Relaxed structures from a DFT study of an interstitial O2 molecule in amorphous InGaZnO4 of low density (5.24 g/cm³)

They can include metastable forms and reference structures, such as a clean host or a free molecule. Learned potentials proposed many of the starting structures, and made any amorphous part.

A periodic cell (Ga24In24O98Zn24, net moment 2 μB), relaxed in r2SCAN:
170
Lattice="13.1922 0 0 0 13.1922 0 0 0 13.1922" pbc="T T T"
O 11.484 2.702 0.32
O 9.922 6.764 0.305
O 6.127 8.282 0.346
Ga 8.2 0.747 0.394
O 12.292 11.741 0.404
In 11.558 0.513 0.532
O 2.688 12.644 0.467
Zn 12.921 3.973 0.718
O 7.186 5.396 0.836
O 0.481 0.842 0.968
Ga 9.885 3.345 1.053
O 12.876 5.941 1.16
O 8.479 2.258 1.397
Zn 7.186 11.188 1.382
O 1.412 9.826 1.476
In 1.004 11.902 1.502
O 5.356 12.136 1.596
O 3.268 4.626 1.706
Zn 4.385 6.271 1.668
O 8.345 12.695 1.746
In 4.074 0.589 1.911
O 10.022 9.72 1.898
O 2.679 7.329 1.978
In 10.868 6.497 2.131
Zn 1.01 2.141 2.302
Zn 5.9 8.613 2.254
O 10.293 4.483 2.432
In 1.476 5.683 2.415
O 10.909 10.282 2.507
O 10.944 0.438 2.567
Ga 7.434 5.887 2.555
O 4.247 9.587 2.618
O 0.408 3.885 2.75
Ga 2.532 8.999 2.742
O 2.765 1.864 2.92
O 5.448 1.977 2.851
Zn 7.318 2.42 2.922
O 5.768 6.721 2.93
O 7.161 9.938 2.873
Zn 4.056 3.36 3.008
O 8.885 6.943 3.067
Ga 9.242 13.176 3.321
O 0.13 11.948 3.374
O 3.101 12.367 3.374
O 7.23 4.298 3.488
O 11.92 7.566 3.595
In 4.875 11.267 3.639
Ga 12.273 0.181 3.838
Zn 8.309 8.709 3.891
O 0.374 1.475 4.142
O 8.638 1.501 4.221
Zn 10.037 4.591 4.326
O 6.11 12.806 4.327
O 1.31 6.244 4.417
O 1.776 9.28 4.413
Zn 11.443 9.107 4.536
O 9.165 11.766 4.523
O 4.126 4.402 4.588
In 2.274 0.539 4.7
Zn 5.046 6.06 4.698
Zn 5.442 1.306 4.87
In 0.063 3.444 4.907
O 11.847 4.984 4.916
Ga 12.75 6.54 4.897
Zn 0.756 10.862 4.883
Ga 7.194 4.161 5.309
O 4.244 7.686 5.315
O 9.704 9.135 5.266
O 11.331 0.14 5.354
O 7.216 8.077 5.371
O 5.509 10.454 5.523
In 7.306 11.557 5.497
O 3.71 1.646 5.676
O 8.887 4.779 5.743
In 2.253 7.669 5.66
O 12.241 10.303 5.764
Zn 10.652 11.567 5.815
O 6.694 2.515 5.879
Ga 3.468 3.464 6.032
Ga 5.62 8.695 5.964
O 1.44 12.298 6.026
Ga 8.233 1.497 6.058
O 6.323 5.562 6.136
Zn 8.098 6.545 6.148
O 1.672 3.828 6.16
O 0.057 7.465 6.467
O 12.437 2.762 6.756
O 7.668 13.141 6.817
Ga 9.315 9.058 7.053
In 11.367 1.126 7.165
O 9.463 2.214 7.293
O 8 10.396 7.362
Zn 12.453 9.157 7.455
O 4.342 3.908 7.552
O 9.011 7.338 7.63
O 2.537 7.172 7.739
O 10.448 12.455 7.7
Zn 0.672 3.429 7.816
O 5.58 8.584 7.844
Ga 1.212 12.197 7.812
Zn 5.994 4.838 7.908
Ga 0.81 6.688 8.083
O 10.669 9.657 8.186
Zn 8.519 12.306 8.269
O 13.079 0.218 8.475
O 0.341 10.646 8.472
Ga 9.176 3.435 8.678
O 7.737 4.608 8.73
Ga 6.835 9.666 8.655
O 2.735 12.541 8.746
O 0.196 5.162 8.819
In 4.161 7.683 9.107
O 13.046 7.898 9.112
In 11.66 11.57 9.12
O 1.821 2.798 9.213
O 10.293 4.808 9.449
O 4.984 5.73 9.427
In 3.746 3.839 9.505
In 8.764 6.414 9.48
O 6.065 11.072 9.508
Zn 2.693 1.05 9.648
O 3.059 9.456 9.581
In 4.037 11.296 9.72
Zn 11.864 6.201 9.831
O 7.963 8.793 9.81
O 4.388 1.888 9.895
In 1.036 9.274 10.122
Zn 9.895 9.309 10.063
O 8.552 12.49 10.148
Ga 12.994 0.958 10.23
O 9.535 2.289 10.159
O 12.455 2.679 10.401
O 10.427 7.366 10.547
O 11.481 13.149 10.605
O 11.52 10.266 10.695
Ga 9.708 0.56 10.782
In 0.819 4.038 10.77
O 5.345 7.997 10.926
O 2.682 4.857 10.994
Zn 6.853 12.142 11.119
O 1.367 0.683 11.154
In 10.842 3.671 11.231
O 4.614 12.54 11.314
In 5.748 5.719 11.409
O 7.735 6.376 11.368
O 12.431 5.281 11.559
In 5.202 1.611 11.723
O 5.192 3.767 11.836
O 0.894 10.494 11.831
O 1.421 7.821 11.868
In 7.244 8.956 11.863
O 9.232 9.394 12.152
O 6.914 0.665 12.307
Ga 10.425 8.057 12.318
Ga 12.266 10.423 12.348
O 9.774 0.587 12.63
O 9.415 4.142 12.626
Zn 13.126 6.865 12.633
Ga 4.548 8.075 12.602
O 6.618 10.869 12.626
O 3.555 9.589 12.735
Ga 1.876 1.165 12.861
O 1.287 3.206 12.854
In 3.328 4.093 12.866
Ga 8.521 5.704 12.902
O 4.286 6.271 12.894
O 12.046 8.63 12.942
Ga 1.747 9.256 12.957
In 4.477 11.427 13.067
O 3.643 1.853 13.187

A periodic cell (Ga24In24O98Zn24, net moment 2 μB), relaxed in HSE06:
170
Lattice="13.1922 0 0 0 13.1922 0 0 0 13.1922" pbc="T T T"
O 3.643 1.842 0.001
O 9.939 6.735 0.287
O 6.111 8.301 0.319
Ga 8.206 0.759 0.388
O 11.491 2.686 0.37
O 12.295 11.749 0.374
O 2.677 12.642 0.483
In 11.553 0.514 0.551
Zn 12.928 3.962 0.738
O 7.206 5.401 0.827
O 0.477 0.84 0.966
Ga 9.895 3.348 1.062
O 12.885 5.934 1.168
O 8.483 2.267 1.389
Zn 7.175 11.207 1.382
O 1.419 9.835 1.459
In 0.98 11.899 1.473
Zn 4.367 6.278 1.65
O 5.335 12.131 1.587
O 3.26 4.628 1.698
O 8.342 12.712 1.743
O 10.085 9.869 1.812
In 4.072 0.579 1.93
O 2.662 7.326 1.988
In 10.847 6.487 2.125
Zn 5.889 8.617 2.233
Zn 1.019 2.126 2.314
O 10.293 4.486 2.442
In 1.475 5.678 2.42
Ga 7.43 5.894 2.542
O 10.962 10.296 2.498
O 10.951 0.404 2.578
O 4.24 9.585 2.638
Ga 2.527 9.001 2.735
O 0.427 3.877 2.766
O 2.771 1.852 2.925
O 5.447 1.97 2.851
Zn 7.317 2.432 2.911
O 5.761 6.719 2.909
O 7.156 9.931 2.852
Zn 4.051 3.357 3.009
O 8.875 6.964 3.028
Ga 9.238 13.17 3.324
O 0.163 11.954 3.361
O 3.149 12.381 3.41
O 7.229 4.309 3.482
O 11.887 7.513 3.617
In 4.892 11.259 3.64
Ga 12.289 0.165 3.84
Zn 8.286 8.702 3.896
O 0.386 1.458 4.151
O 8.649 1.498 4.219
Zn 10.078 4.572 4.349
O 6.117 12.795 4.329
O 1.315 6.25 4.413
O 1.777 9.269 4.409
O 9.153 11.771 4.535
O 4.124 4.402 4.589
Zn 11.415 9.049 4.572
In 2.285 0.525 4.712
Zn 5.057 6.062 4.695
Zn 5.444 1.299 4.868
In 0.087 3.415 4.917
O 11.879 4.945 4.948
Ga 12.759 6.508 4.904
Zn 0.755 10.856 4.882
Ga 7.204 4.163 5.297
O 4.243 7.676 5.34
O 9.68 9.121 5.29
O 11.357 0.114 5.357
O 7.193 8.05 5.363
O 5.53 10.451 5.515
In 7.302 11.575 5.514
In 2.255 7.667 5.65
O 3.708 1.644 5.671
O 8.887 4.791 5.727
O 12.239 10.278 5.749
Zn 10.654 11.553 5.814
O 6.711 2.517 5.862
Ga 3.472 3.46 6.028
Ga 5.617 8.697 5.965
O 1.444 12.29 6.033
Ga 8.242 1.499 6.051
O 6.322 5.539 6.141
O 1.679 3.822 6.162
Zn 8.081 6.541 6.171
O 0.053 7.451 6.463
O 12.456 2.726 6.753
O 7.672 13.153 6.82
Ga 9.298 9.055 7.074
In 11.376 1.107 7.153
O 9.48 2.204 7.285
O 7.995 10.402 7.367
Zn 12.451 9.165 7.463
O 4.337 3.885 7.558
O 2.533 7.195 7.734
O 8.955 7.35 7.669
O 10.461 12.449 7.704
Zn 0.667 3.442 7.819
O 5.579 8.603 7.845
Ga 1.211 12.203 7.818
Zn 5.992 4.812 7.912
Ga 0.813 6.698 8.074
O 10.663 9.65 8.185
Zn 8.528 12.319 8.27
O 13.082 0.22 8.479
O 0.337 10.656 8.487
Ga 9.18 3.414 8.674
O 7.748 4.584 8.718
Ga 6.822 9.693 8.659
O 2.734 12.549 8.746
O 0.211 5.176 8.819
In 4.173 7.686 9.088
O 13.064 7.911 9.11
In 11.664 11.574 9.126
O 1.808 2.799 9.223
O 10.3 4.796 9.436
O 4.965 5.722 9.426
In 3.716 3.842 9.489
In 8.772 6.371 9.484
O 6.044 11.111 9.474
O 3.075 9.461 9.577
Zn 2.705 1.053 9.67
In 4.033 11.307 9.708
Zn 11.876 6.207 9.831
O 7.935 8.856 9.84
O 4.382 1.923 9.938
In 1.069 9.263 10.111
Zn 9.87 9.307 10.066
O 8.534 12.53 10.146
Ga 12.996 0.963 10.231
O 9.544 2.293 10.162
O 12.461 2.679 10.438
O 10.413 7.359 10.537
O 11.478 13.163 10.582
O 11.447 10.311 10.707
Ga 9.713 0.565 10.788
In 0.821 4.032 10.786
O 5.337 7.992 10.906
O 2.687 4.824 11.006
Zn 6.828 12.173 11.105
O 1.363 0.692 11.162
In 10.845 3.683 11.212
O 7.729 6.316 11.338
O 4.596 12.539 11.307
In 5.728 5.723 11.402
O 12.44 5.284 11.547
In 5.213 1.655 11.749
O 0.872 10.479 11.802
O 5.21 3.785 11.906
O 1.425 7.831 11.868
In 7.232 8.996 11.871
O 9.213 9.361 12.184
O 6.905 0.689 12.316
Ga 10.415 8.042 12.31
Ga 12.25 10.419 12.328
O 9.784 0.586 12.635
O 9.45 4.138 12.628
Zn 13.132 6.866 12.643
Ga 4.54 8.089 12.573
O 6.605 10.894 12.614
O 3.554 9.605 12.726
Ga 1.877 1.163 12.867
O 1.294 3.205 12.864
In 3.328 4.081 12.874
Ga 8.526 5.688 12.882
O 4.279 6.292 12.877
O 12.037 8.628 12.912
Ga 1.748 9.271 12.941
In 4.467 11.444 13.056

A periodic cell (Ga24In24O98Zn24, charge -1, net moment 1 μB), relaxed in r2SCAN:
170
Lattice="13.1922 0 0 0 13.1922 0 0 0 13.1922" pbc="T T T"
O 3.628 1.85 0.042
O 9.904 6.738 0.283
Ga 8.206 0.788 0.438
O 11.475 2.72 0.399
O 6.146 8.275 0.373
O 12.29 11.761 0.4
O 2.676 12.639 0.515
In 11.54 0.526 0.59
Zn 12.893 4.012 0.776
O 7.165 5.389 0.854
O 0.466 0.842 1.018
Ga 9.889 3.412 1.118
O 12.91 5.957 1.18
Zn 7.211 11.194 1.408
O 8.501 2.287 1.457
O 1.412 9.818 1.508
In 0.97 11.886 1.508
O 5.369 12.155 1.623
Zn 4.332 6.271 1.72
O 3.228 4.622 1.756
O 10.335 8.998 1.839
O 8.333 12.724 1.778
In 4.058 0.582 1.959
O 2.656 7.329 2.046
In 10.748 6.739 2.189
Zn 5.906 8.602 2.284
Zn 0.985 2.148 2.351
O 10.282 4.619 2.438
In 1.424 5.699 2.478
O 10.944 0.43 2.621
Ga 7.383 5.871 2.581
O 4.247 9.592 2.625
O 10.807 9.98 2.592
O 0.375 3.881 2.82
Ga 2.534 9.009 2.787
O 5.434 1.972 2.888
O 7.114 9.971 2.92
O 2.745 1.861 2.961
Zn 7.313 2.4 2.968
Zn 4.038 3.357 3.05
O 5.725 6.718 2.962
O 8.769 6.95 3.155
O 0.167 11.948 3.409
O 3.151 12.368 3.43
Ga 9.239 13.152 3.36
O 7.164 4.282 3.509
O 11.892 7.491 3.749
In 4.924 11.256 3.654
Ga 12.277 0.152 3.88
Zn 8.311 8.767 3.933
O 0.369 1.456 4.192
O 8.635 1.485 4.26
Zn 10.076 4.663 4.333
Zn 11.401 9.238 4.349
O 6.133 12.809 4.366
O 1.292 6.208 4.496
O 1.792 9.275 4.462
O 4.111 4.391 4.636
O 9.136 11.771 4.58
In 2.272 0.518 4.736
Zn 5.028 6.053 4.739
Zn 5.437 1.298 4.903
Zn 0.743 10.84 4.927
In 0.062 3.416 4.971
Ga 12.726 6.501 5.008
O 11.843 4.931 5.086
Ga 7.197 4.162 5.33
O 9.712 9.165 5.307
O 11.343 0.079 5.397
O 4.229 7.681 5.358
O 7.205 8.118 5.422
O 5.486 10.465 5.575
In 7.293 11.557 5.565
O 3.709 1.63 5.716
O 8.884 4.797 5.732
In 2.236 7.65 5.707
O 12.241 10.262 5.769
Zn 10.643 11.498 5.833
O 6.692 2.518 5.91
Ga 5.596 8.702 6.004
Ga 8.223 1.487 6.092
Ga 3.468 3.445 6.081
Zn 8.094 6.563 6.131
O 1.45 12.277 6.067
O 1.675 3.798 6.221
O 6.32 5.561 6.164
O 0.081 7.444 6.549
O 12.462 2.691 6.821
O 7.644 13.149 6.882
Ga 9.312 9.043 7.073
In 11.351 1.083 7.196
O 9.464 2.206 7.315
Zn 12.443 9.132 7.436
O 7.995 10.393 7.415
O 4.346 3.885 7.601
O 9.005 7.321 7.642
O 10.43 12.425 7.733
O 2.547 7.144 7.794
Zn 0.674 3.403 7.874
Zn 5.992 4.835 7.937
O 5.551 8.585 7.885
Ga 1.22 12.167 7.851
Ga 0.822 6.666 8.155
O 10.671 9.634 8.213
Zn 8.512 12.289 8.315
O 13.079 0.173 8.525
O 0.346 10.608 8.482
Ga 9.179 3.425 8.704
O 7.737 4.594 8.748
Ga 6.825 9.647 8.69
O 2.733 12.52 8.8
O 0.203 5.131 8.87
In 11.666 11.545 9.132
In 4.148 7.672 9.156
O 13.037 7.859 9.18
O 1.823 2.775 9.273
O 10.292 4.796 9.477
O 4.979 5.716 9.47
In 8.754 6.409 9.498
In 3.745 3.826 9.557
O 3.038 9.443 9.627
O 6.058 11.044 9.565
Zn 2.688 1.028 9.707
O 7.946 8.748 9.824
In 4.03 11.269 9.779
O 4.385 1.87 9.944
Zn 11.857 6.202 9.88
Zn 9.908 9.282 10.076
O 9.53 2.281 10.185
In 1.003 9.265 10.166
O 8.525 12.499 10.193
Ga 12.98 0.928 10.276
O 12.444 2.648 10.463
O 10.406 7.352 10.576
O 11.458 13.125 10.623
O 11.565 10.243 10.702
Ga 9.699 0.554 10.816
In 0.806 4.017 10.819
O 2.669 4.846 11.038
O 5.336 7.99 10.966
O 1.353 0.665 11.207
Zn 6.841 12.146 11.17
In 10.83 3.666 11.267
O 7.717 6.349 11.382
O 4.617 12.53 11.363
In 5.732 5.713 11.458
O 12.42 5.262 11.593
In 5.19 1.608 11.779
O 5.167 3.763 11.881
O 1.451 7.81 11.895
In 7.249 8.957 11.882
O 0.905 10.491 11.876
O 9.241 9.419 12.101
O 6.913 0.683 12.358
Ga 10.412 8.073 12.357
Ga 12.263 10.418 12.375
Ga 4.556 8.074 12.648
O 9.773 0.607 12.664
O 9.386 4.112 12.651
Zn 13.146 6.852 12.659
O 6.62 10.863 12.666
O 3.562 9.585 12.776
Ga 1.855 1.172 12.911
O 1.27 3.196 12.902
In 3.303 4.092 12.917
Ga 8.505 5.686 12.917
O 4.271 6.273 12.942
O 12.078 8.603 12.881
Ga 1.752 9.242 12.991
In 4.473 11.422 13.122

A periodic cell (Ga24In24O98Zn24, charge -1, net moment 1 μB), relaxed in HSE06:
170
Lattice="13.1922 0 0 0 13.1922 0 0 0 13.1922" pbc="T T T"
O 3.643 1.821 0.046
O 9.902 6.724 0.292
O 6.13 8.293 0.349
Ga 8.224 0.817 0.434
O 12.289 11.756 0.378
O 11.501 2.694 0.509
O 2.665 12.627 0.526
In 11.539 0.516 0.621
Zn 12.944 3.968 0.775
O 7.177 5.393 0.839
O 0.468 0.824 1.017
Ga 9.921 3.428 1.144
O 13.095 5.875 1.097
Zn 7.201 11.233 1.407
O 8.515 2.315 1.451
O 1.421 9.816 1.475
In 0.949 11.871 1.484
O 5.353 12.161 1.609
O 3.254 4.607 1.734
Zn 4.318 6.279 1.677
O 10.365 9.033 1.841
O 8.336 12.753 1.777
In 4.059 0.576 1.973
O 2.664 7.322 2.064
In 10.557 6.786 2.252
Zn 5.88 8.615 2.26
Zn 0.993 2.11 2.371
O 10.242 4.658 2.469
In 1.467 5.666 2.476
O 10.951 0.387 2.641
Ga 7.327 5.872 2.567
O 4.234 9.604 2.637
O 10.844 9.96 2.618
Ga 2.529 9.006 2.77
O 5.441 1.962 2.891
O 0.416 3.853 2.861
O 5.689 6.725 2.945
O 7.071 9.996 2.909
O 2.757 1.847 2.969
Zn 7.317 2.413 2.955
Zn 4.046 3.35 3.051
O 8.65 7.02 3.138
O 0.192 11.934 3.395
Ga 9.234 13.148 3.371
O 7.137 4.293 3.501
O 3.197 12.379 3.459
In 4.947 11.251 3.652
O 11.799 7.419 3.772
Ga 12.294 0.119 3.887
Zn 8.246 8.825 3.972
O 0.388 1.415 4.209
O 8.649 1.492 4.261
Zn 10.136 4.61 4.382
Zn 11.381 9.181 4.389
O 1.785 9.263 4.445
O 6.135 12.807 4.376
O 1.287 6.231 4.471
O 4.099 4.394 4.635
O 9.105 11.782 4.603
In 2.291 0.496 4.75
Zn 5.015 6.063 4.739
Zn 5.438 1.3 4.903
Zn 0.744 10.831 4.928
In 0.101 3.376 4.976
Ga 12.729 6.464 4.994
O 11.885 4.88 5.124
Ga 7.197 4.173 5.315
O 9.684 9.179 5.331
O 11.362 0.043 5.402
O 4.22 7.681 5.393
O 7.18 8.128 5.451
O 5.49 10.477 5.579
In 7.272 11.591 5.603
O 3.705 1.631 5.716
O 8.874 4.82 5.707
In 2.227 7.654 5.689
O 12.239 10.24 5.762
Zn 10.629 11.478 5.836
O 6.708 2.528 5.895
Ga 5.577 8.72 6.023
Ga 8.23 1.497 6.087
Ga 3.47 3.443 6.077
O 1.46 12.262 6.075
O 1.683 3.806 6.226
O 6.312 5.552 6.161
Zn 8.07 6.57 6.15
O 0.073 7.426 6.53
O 12.489 2.644 6.811
O 7.643 13.176 6.898
Ga 9.288 9.05 7.097
In 11.362 1.06 7.182
O 9.485 2.204 7.301
Zn 12.434 9.132 7.443
O 7.987 10.409 7.431
O 4.342 3.866 7.605
O 8.95 7.338 7.677
O 10.439 12.422 7.74
O 2.538 7.177 7.785
Zn 0.667 3.416 7.87
Zn 5.986 4.82 7.935
O 5.547 8.613 7.899
Ga 1.22 12.169 7.857
Ga 0.822 6.674 8.132
O 10.662 9.626 8.215
Zn 8.52 12.309 8.324
O 13.083 0.169 8.528
O 0.339 10.617 8.498
Ga 9.178 3.41 8.691
O 7.743 4.576 8.728
Ga 6.815 9.675 8.707
O 2.739 12.528 8.792
O 0.219 5.143 8.856
In 4.154 7.679 9.141
In 11.667 11.547 9.139
O 13.053 7.874 9.162
O 1.811 2.772 9.275
O 10.295 4.791 9.443
In 3.719 3.825 9.538
O 4.955 5.712 9.465
In 8.76 6.373 9.497
O 6.047 11.09 9.538
O 3.062 9.46 9.614
Zn 2.698 1.029 9.72
In 4.035 11.289 9.764
Zn 11.872 6.219 9.864
O 7.927 8.808 9.862
O 4.378 1.901 9.98
In 1.046 9.256 10.14
Zn 9.883 9.279 10.092
O 9.535 2.295 10.184
O 8.515 12.544 10.198
Ga 12.985 0.926 10.277
O 12.45 2.642 10.503
O 10.392 7.336 10.568
O 11.454 13.141 10.597
O 11.477 10.292 10.718
Ga 9.709 0.57 10.825
In 0.811 4.004 10.821
O 5.339 7.989 10.941
O 2.673 4.808 11.048
O 1.355 0.654 11.204
In 10.835 3.697 11.223
Zn 6.828 12.178 11.164
In 5.714 5.714 11.444
O 7.714 6.273 11.351
O 4.609 12.533 11.356
O 12.429 5.263 11.547
In 5.206 1.641 11.796
O 0.878 10.482 11.833
O 5.187 3.775 11.934
O 1.485 7.836 11.855
In 7.248 8.997 11.902
O 9.234 9.369 12.15
O 6.918 0.714 12.367
Ga 10.424 8.041 12.352
Ga 12.247 10.405 12.357
Zn 0.015 6.843 12.641
Ga 4.552 8.091 12.608
O 9.794 0.621 12.671
O 9.457 4.12 12.664
O 6.616 10.889 12.657
O 12.093 8.582 12.835
O 3.57 9.609 12.756
Ga 1.862 1.153 12.91
O 1.3 3.148 12.884
In 3.309 4.059 12.915
Ga 8.51 5.662 12.898
O 4.265 6.298 12.908
Ga 1.76 9.268 12.954
In 4.465 11.444 13.11

A periodic cell (Ga24In24O98Zn24, charge -2), relaxed in r2SCAN:
170
Lattice="13.1922 0 0 0 13.1922 0 0 0 13.1922" pbc="T T T"
O 3.616 1.867 0.001
O 11.445 2.687 0.337
Ga 10.194 8.914 0.281
Ga 8.181 0.809 0.4
O 6.295 8.26 0.367
O 12.355 11.823 0.422
O 2.689 12.658 0.471
In 11.539 0.542 0.605
O 9.848 7.119 0.585
Zn 12.849 4.014 0.713
O 7.448 5.4 0.944
O 0.486 0.862 1.012
Ga 9.868 3.445 1.056
O 12.812 5.959 1.185
Zn 7.232 11.185 1.327
O 8.446 2.35 1.361
O 1.459 9.824 1.525
In 1.052 11.903 1.546
O 5.349 12.164 1.562
O 3.238 4.622 1.722
Zn 4.367 6.254 1.727
O 9.758 10.011 1.698
O 8.236 12.783 1.766
In 4.055 0.579 1.921
O 2.668 7.315 1.971
Zn 0.977 2.161 2.335
In 10.812 6.541 2.338
Zn 5.987 8.566 2.303
In 1.412 5.704 2.412
O 10.421 4.44 2.472
O 10.893 0.365 2.62
O 4.283 9.532 2.582
Ga 7.489 5.78 2.692
O 0.382 3.891 2.79
Ga 2.572 8.979 2.776
O 9.986 9.072 2.83
O 2.736 1.846 2.946
O 5.42 1.966 2.855
Zn 7.315 2.371 2.943
O 5.814 6.679 2.931
O 6.952 10.115 2.919
Zn 4.03 3.352 3.024
Ga 9.174 13.098 3.343
O 0.141 11.902 3.397
O 3.107 12.328 3.357
O 7.094 4.2 3.576
O 8.965 6.459 3.607
In 4.946 11.225 3.584
O 12 7.505 3.73
Ga 12.236 0.09 3.876
Zn 8.41 9.401 4.04
O 0.315 1.423 4.158
O 8.584 1.427 4.259
Zn 11.339 9.181 4.341
Zn 10.011 4.674 4.367
O 1.362 6.212 4.435
O 6.01 12.833 4.41
O 1.875 9.261 4.46
O 8.965 11.679 4.511
O 4.072 4.401 4.601
In 2.261 0.499 4.689
Zn 5.067 6.013 4.699
Zn 5.387 1.357 4.896
In 0.009 3.394 4.93
Zn 0.778 10.8 4.905
O 11.848 4.961 5.044
Ga 12.81 6.486 4.995
O 7.288 8.252 5.223
O 4.299 7.658 5.304
Ga 7.218 4.137 5.402
O 11.258 13.135 5.369
O 9.804 9.428 5.562
O 5.419 10.455 5.578
In 7.156 11.617 5.649
O 3.645 1.66 5.701
In 2.311 7.624 5.686
O 12.312 10.175 5.709
Zn 8.252 6.632 5.781
Zn 10.55 11.357 5.825
O 8.911 4.645 5.865
Ga 5.675 8.683 5.942
O 6.658 2.497 5.955
O 1.441 12.283 6.033
Ga 8.194 1.471 6.097
Ga 3.407 3.48 6.052
O 6.397 5.641 6.108
O 1.61 3.822 6.195
O 0.167 7.415 6.522
O 12.427 2.626 6.767
O 7.617 13.154 6.936
In 11.335 0.995 7.153
O 9.448 2.104 7.34
Ga 9.318 9.048 7.278
Zn 12.481 9.118 7.412
O 4.34 3.974 7.53
O 8.945 7.282 7.497
O 7.97 10.405 7.465
O 10.419 12.341 7.721
Zn 0.607 3.384 7.845
O 2.622 7.087 7.766
O 5.582 8.538 7.833
Ga 1.205 12.18 7.82
Zn 6.007 4.942 7.884
Ga 0.885 6.666 8.14
Zn 8.519 12.241 8.33
O 10.731 9.57 8.365
O 0.354 10.627 8.445
O 13.058 0.179 8.493
Ga 9.144 3.373 8.674
Ga 6.813 9.601 8.708
O 7.694 4.554 8.791
O 0.218 5.133 8.842
O 2.721 12.534 8.775
In 4.169 7.684 9.149
O 13.103 7.879 9.114
In 11.646 11.471 9.138
O 1.819 2.799 9.219
O 10.315 4.675 9.344
In 8.782 6.375 9.396
In 3.741 3.853 9.481
O 5.006 5.721 9.464
O 3.005 9.419 9.637
O 6.011 10.987 9.573
Zn 2.666 1.05 9.672
Zn 11.877 6.134 9.78
O 7.99 8.694 9.768
In 3.984 11.252 9.767
O 4.362 1.901 9.916
Ga 12.946 0.91 10.248
O 9.472 2.271 10.234
In 0.938 9.304 10.201
O 8.499 12.495 10.196
Zn 10.233 9.022 10.337
O 12.445 2.639 10.427
O 10.419 7.145 10.411
O 11.431 13.08 10.591
O 11.88 10.157 10.718
Ga 9.678 0.538 10.824
In 0.814 4.019 10.809
O 5.37 7.995 10.948
O 2.696 4.837 11.006
Zn 6.814 12.126 11.145
O 1.332 0.679 11.175
In 10.823 3.695 11.194
O 4.596 12.523 11.335
In 5.824 5.677 11.427
O 7.761 6.429 11.407
O 12.427 5.243 11.579
In 5.18 1.61 11.743
In 7.307 8.931 11.779
O 5.225 3.755 11.905
O 1.222 7.824 11.935
O 1.074 10.529 11.947
O 9.288 9.505 12.032
O 6.899 0.678 12.312
Ga 12.446 10.477 12.425
O 6.609 10.825 12.619
O 9.763 0.547 12.671
O 9.602 4.408 12.68
Zn 12.809 6.956 12.656
Ga 4.69 8.056 12.675
O 3.604 9.499 12.803
Ga 1.841 1.187 12.882
O 1.268 3.216 12.878
In 3.332 4.101 12.883
Ga 8.664 5.96 12.946
O 4.379 6.255 12.941
Ga 1.791 9.165 13.03
In 4.451 11.391 13.084
O 12.01 8.81 13.165
